Relaxed structures: RaCrS2

Biaxial strain was applied to RaCrS2 in the (001) plane. Positive strain is tensile. Indices refer to the conventional cell of the ordered crystal (P4/nmm). The atoms and the rest of the lattice relaxed, so that the only stress is the imposed one.

RaCrS2 (P4/nmm), spin-polarized, relaxed in PBEsol (VASP):
{"group": "P4/nmm", "origin": 2, "cell": {"a": 4.598, "c": 9.097}, "sites": [["Cr", "2c", 0.25, 0.25, 0.0846], ["Ra", "2c", 0.25, 0.25, 0.6942], ["S", "2a", 0.25, 0.75, 0], ["S", "2c", 0.25, 0.25, 0.3448]]}

RaCrS2 (P4/nmm), spin-polarized, relaxed in LDA (our DFT code):
{"group": "P4/nmm", "origin": 2, "cell": {"a": 4.546, "c": 8.964}, "sites": [["Cr", "2c", 0.25, 0.25, 0.0832], ["Ra", "2c", 0.25, 0.25, 0.6951], ["S", "2a", 0.25, 0.75, 0], ["S", "2c", 0.25, 0.25, 0.3434]]}

RaCrS2 (P4/nmm), +1.5% biaxial strain in the (001) plane, spin-polarized, relaxed in PBEsol (VASP):
{"group": "P4/nmm", "origin": 2, "cell": {"a": 4.667, "c": 9.051}, "sites": [["Cr", "2c", 0.25, 0.25, 0.0832], ["Ra", "2c", 0.25, 0.25, 0.6938], ["S", "2a", 0.25, 0.75, 0], ["S", "2c", 0.25, 0.25, 0.3442]]}

RaCrS2 (P4/nmm), +1.5% biaxial strain in the (001) plane, spin-polarized, relaxed in LDA (our DFT code):
{"group": "P4/nmm", "origin": 2, "cell": {"a": 4.614, "c": 8.917}, "sites": [["Cr", "2c", 0.25, 0.25, 0.0817], ["Ra", "2c", 0.25, 0.25, 0.6948], ["S", "2a", 0.25, 0.75, 0], ["S", "2c", 0.25, 0.25, 0.3427]]}

RaCrS2 (P4/nmm), +1.5% biaxial strain in the (001) plane, spin-polarized, relaxed in r2SCAN (our DFT code):
{"group": "P4/nmm", "origin": 2, "cell": {"a": 4.748, "c": 9.259}, "sites": [["Cr", "2c", 0.25, 0.25, 0.0805], ["Ra", "2c", 0.25, 0.25, 0.6902], ["S", "2a", 0.25, 0.75, 0], ["S", "2c", 0.25, 0.25, 0.3437]]}

RaCrS2 (P4/nmm), +3% biaxial strain in the (001) plane, spin-polarized, relaxed in PBEsol (VASP):
{"group": "P4/nmm", "origin": 2, "cell": {"a": 4.735, "c": 9.005}, "sites": [["Cr", "2c", 0.25, 0.25, 0.0819], ["Ra", "2c", 0.25, 0.25, 0.6935], ["S", "2a", 0.25, 0.75, 0], ["S", "2c", 0.25, 0.25, 0.3436]]}

RaCrS2 (P4/nmm), +3% biaxial strain in the (001) plane, spin-polarized, relaxed in LDA (our DFT code):
{"group": "P4/nmm", "origin": 2, "cell": {"a": 4.682, "c": 8.875}, "sites": [["Cr", "2c", 0.25, 0.25, 0.0805], ["Ra", "2c", 0.25, 0.25, 0.6945], ["S", "2a", 0.25, 0.75, 0], ["S", "2c", 0.25, 0.25, 0.3423]]}

RaCrS2 (P4/nmm), +3% biaxial strain in the (001) plane, spin-polarized, relaxed in r2SCAN (our DFT code):
{"group": "P4/nmm", "origin": 2, "cell": {"a": 4.818, "c": 9.207}, "sites": [["Cr", "2c", 0.25, 0.25, 0.0795], ["Ra", "2c", 0.25, 0.25, 0.6901], ["S", "2a", 0.25, 0.75, 0], ["S", "2c", 0.25, 0.25, 0.3433]]}

RaCrS2 (P4/nmm), +4.5% biaxial strain in the (001) plane, spin-polarized, relaxed in PBEsol (VASP):
{"group": "P4/nmm", "origin": 2, "cell": {"a": 4.804, "c": 8.96}, "sites": [["Cr", "2c", 0.25, 0.25, 0.0808], ["Ra", "2c", 0.25, 0.25, 0.6933], ["S", "2a", 0.25, 0.75, 0], ["S", "2c", 0.25, 0.25, 0.3432]]}

RaCrS2 (P4/nmm), +4.5% biaxial strain in the (001) plane, spin-polarized, relaxed in LDA (our DFT code):
{"group": "P4/nmm", "origin": 2, "cell": {"a": 4.75, "c": 8.834}, "sites": [["Cr", "2c", 0.25, 0.25, 0.0797], ["Ra", "2c", 0.25, 0.25, 0.6944], ["S", "2a", 0.25, 0.75, 0], ["S", "2c", 0.25, 0.25, 0.342]]}

RaCrS2 (P4/nmm), +4.5% biaxial strain in the (001) plane, spin-polarized, relaxed in r2SCAN (our DFT code):
{"group": "P4/nmm", "origin": 2, "cell": {"a": 4.889, "c": 9.157}, "sites": [["Cr", "2c", 0.25, 0.25, 0.0786], ["Ra", "2c", 0.25, 0.25, 0.69], ["S", "2a", 0.25, 0.75, 0], ["S", "2c", 0.25, 0.25, 0.3431]]}

RaCrS2 (P4/nmm), +4.5% biaxial strain in the (001) plane, other dimensions held, spin-polarized, relaxed in PBEsol (VASP):
{"group": "P4/nmm", "origin": 2, "cell": {"a": 4.804, "c": 9.097}, "sites": [["Cr", "2c", 0.25, 0.25, 0.0809], ["Ra", "2c", 0.25, 0.25, 0.6927], ["S", "2a", 0.25, 0.75, 0], ["S", "2c", 0.25, 0.25, 0.3417]]}

RaCrS2 (P4/nmm), +4.5% biaxial strain in the (001) plane, other dimensions held, spin-polarized, relaxed in LDA (our DFT code):
{"group": "P4/nmm", "origin": 2, "cell": {"a": 4.75, "c": 8.963}, "sites": [["Cr", "2c", 0.25, 0.25, 0.08], ["Ra", "2c", 0.25, 0.25, 0.6937], ["S", "2a", 0.25, 0.75, 0], ["S", "2c", 0.25, 0.25, 0.3407]]}

RaCrS2 (P4/nmm), +4.5% biaxial strain in the (001) plane, other dimensions held, spin-polarized, relaxed in r2SCAN (our DFT code):
{"group": "P4/nmm", "origin": 2, "cell": {"a": 4.889, "c": 9.314}, "sites": [["Cr", "2c", 0.25, 0.25, 0.0785], ["Ra", "2c", 0.25, 0.25, 0.689], ["S", "2a", 0.25, 0.75, 0], ["S", "2c", 0.25, 0.25, 0.3415]]}
